Relaxed structures: GeBi2Se4

In GeBi2Se4, a fraction x of the Bi atoms was replaced by Sb. Every composition used one cell of 14 atoms with 4 of these sites, and the atoms and the lattice relaxed.

GeBi2Se4 (Cm), relaxed in r2SCAN+rVV10 (VASP):
{"group": "Cm", "cell": {"a": 7.055, "b": 4.072, "c": 13.529, "beta": 100.03}, "sites": [["Bi", "2a", 0.4317, 0, 0.2936], ["Bi", "2a", 0.4993, 0.5, 0.9981], ["Ge", "2a", 0.0695, 0.5, 0.7104], ["Se", "2a", 0.1381, 0, 0.4124], ["Se", "2a", 0.2144, 0.5, 0.1424], ["Se", "2a", 0.2918, 0, 0.8759], ["Se", "2a", 0.3723, 0.5, 0.6185]]}

GeBi2Se4 (Cm), relaxed in rev-vdW-DF2 (VASP):
{"group": "Cm", "cell": {"a": 7.103, "b": 4.104, "c": 13.323, "beta": 100.28}, "sites": [["Bi", "2a", 0.0011, 0, 0.0025], ["Bi", "2a", 0.0672, 0.5, 0.7023], ["Ge", "2a", 0.4303, 0, 0.2911], ["Se", "2a", 0.1291, 0, 0.3869], ["Se", "2a", 0.2098, 0.5, 0.1285], ["Se", "2a", 0.2856, 0, 0.857], ["Se", "2a", 0.3598, 0.5, 0.5805]]}

Ge2Bi3SbSe8 (Pm), relaxed in rev-vdW-DF2 (VASP):
{"group": "Pm", "cell": {"a": 7.067, "b": 4.083, "c": 13.313, "beta": 100.25}, "sites": [["Bi", "1a", 0.4311, 0, 0.2931], ["Bi", "1b", 0.499, 0.5, 0], ["Bi", "1b", 0.9332, 0.5, 0.2986], ["Ge", "1a", 0.5717, 0, 0.7113], ["Ge", "1b", 0.0689, 0.5, 0.7102], ["Sb", "1a", 0.9998, 0, 0.9948], ["Se", "1a", 0.1422, 0, 0.4197], ["Se", "1a", 0.2839, 0, 0.8732], ["Se", "1a", 0.7175, 0, 0.1419], ["Se", "1a", 0.8689, 0, 0.6134], ["Se", "1b", 0.2094, 0.5, 0.1393], ["Se", "1b", 0.3732, 0.5, 0.6149], ["Se", "1b", 0.6377, 0.5, 0.4178], ["Se", "1b", 0.7978, 0.5, 0.8743]]}

GeBiSbSe4 (Pm), relaxed in rev-vdW-DF2 (VASP):
{"group": "Pm", "cell": {"a": 7.039, "b": 4.063, "c": 13.261, "beta": 100.21}, "sites": [["Bi", "1b", 0.4983, 0.5, 0.9979], ["Bi", "1b", 0.9334, 0.5, 0.2958], ["Ge", "1a", 0.5727, 0, 0.7119], ["Ge", "1b", 0.0674, 0.5, 0.7086], ["Sb", "1a", 0.0005, 0, 0.0003], ["Sb", "1a", 0.4301, 0, 0.2954], ["Se", "1a", 0.1502, 0, 0.418], ["Se", "1a", 0.2823, 0, 0.8725], ["Se", "1a", 0.7166, 0, 0.1432], ["Se", "1a", 0.8684, 0, 0.6101], ["Se", "1b", 0.2127, 0.5, 0.1429], ["Se", "1b", 0.3731, 0.5, 0.6151], ["Se", "1b", 0.6289, 0.5, 0.4154], ["Se", "1b", 0.7994, 0.5, 0.8755]]}

Ge2BiSb3Se8 (Pm), relaxed in r2SCAN+rVV10 (VASP):
{"group": "Pm", "cell": {"a": 6.946, "b": 4.006, "c": 13.473, "beta": 99.95}, "sites": [["Bi", "1a", 0.429, 0, 0.2842], ["Ge", "1a", 0.5724, 0, 0.7133], ["Ge", "1b", 0.0734, 0.5, 0.7153], ["Sb", "1a", 0.9977, 0, 0.9914], ["Sb", "1b", 0.4991, 0.5, 0.0073], ["Sb", "1b", 0.9282, 0.5, 0.2954], ["Se", "1a", 0.1277, 0, 0.4095], ["Se", "1a", 0.2943, 0, 0.882], ["Se", "1a", 0.7146, 0, 0.1416], ["Se", "1a", 0.8737, 0, 0.621], ["Se", "1b", 0.2124, 0.5, 0.1373], ["Se", "1b", 0.375, 0.5, 0.6182], ["Se", "1b", 0.6452, 0.5, 0.4087], ["Se", "1b", 0.7915, 0.5, 0.8776]]}

Ge2BiSb3Se8 (Pm), relaxed in rev-vdW-DF2 (VASP):
{"group": "Pm", "cell": {"a": 6.998, "b": 4.042, "c": 13.252, "beta": 100.2}, "sites": [["Bi", "1a", 0.4314, 0, 0.2909], ["Ge", "1a", 0.5697, 0, 0.7109], ["Ge", "1b", 0.0721, 0.5, 0.7132], ["Sb", "1a", 0.9986, 0, 0.9945], ["Sb", "1b", 0.4999, 0.5, 0.0037], ["Sb", "1b", 0.9303, 0.5, 0.2969], ["Se", "1a", 0.1308, 0, 0.416], ["Se", "1a", 0.2932, 0, 0.8771], ["Se", "1a", 0.716, 0, 0.1417], ["Se", "1a", 0.8714, 0, 0.6153], ["Se", "1b", 0.2117, 0.5, 0.1391], ["Se", "1b", 0.3711, 0.5, 0.6118], ["Se", "1b", 0.6476, 0.5, 0.4165], ["Se", "1b", 0.7903, 0.5, 0.8748]]}

GeSb2Se4 (Cm), relaxed in r2SCAN+rVV10 (VASP):
{"group": "Cm", "cell": {"a": 6.904, "b": 3.988, "c": 13.413, "beta": 99.89}, "sites": [["Ge", "2a", 0.0719, 0.5, 0.7142], ["Sb", "2a", 0.0001, 0, 0.0014], ["Sb", "2a", 0.4292, 0, 0.2885], ["Se", "2a", 0.1353, 0, 0.4063], ["Se", "2a", 0.214, 0.5, 0.1423], ["Se", "2a", 0.2933, 0, 0.8806], ["Se", "2a", 0.3732, 0.5, 0.6181]]}

GeSb2Se4 (Cm), relaxed in rev-vdW-DF2 (VASP):
{"group": "Cm", "cell": {"a": 6.961, "b": 4.022, "c": 13.208, "beta": 100.16}, "sites": [["Ge", "2a", 0.4297, 0, 0.2884], ["Sb", "2a", 0.0686, 0.5, 0.7068], ["Sb", "2a", 0.5, 0.5, 0.9991], ["Se", "2a", 0.1296, 0, 0.388], ["Se", "2a", 0.208, 0.5, 0.1236], ["Se", "2a", 0.2854, 0, 0.8568], ["Se", "2a", 0.3615, 0.5, 0.586]]}
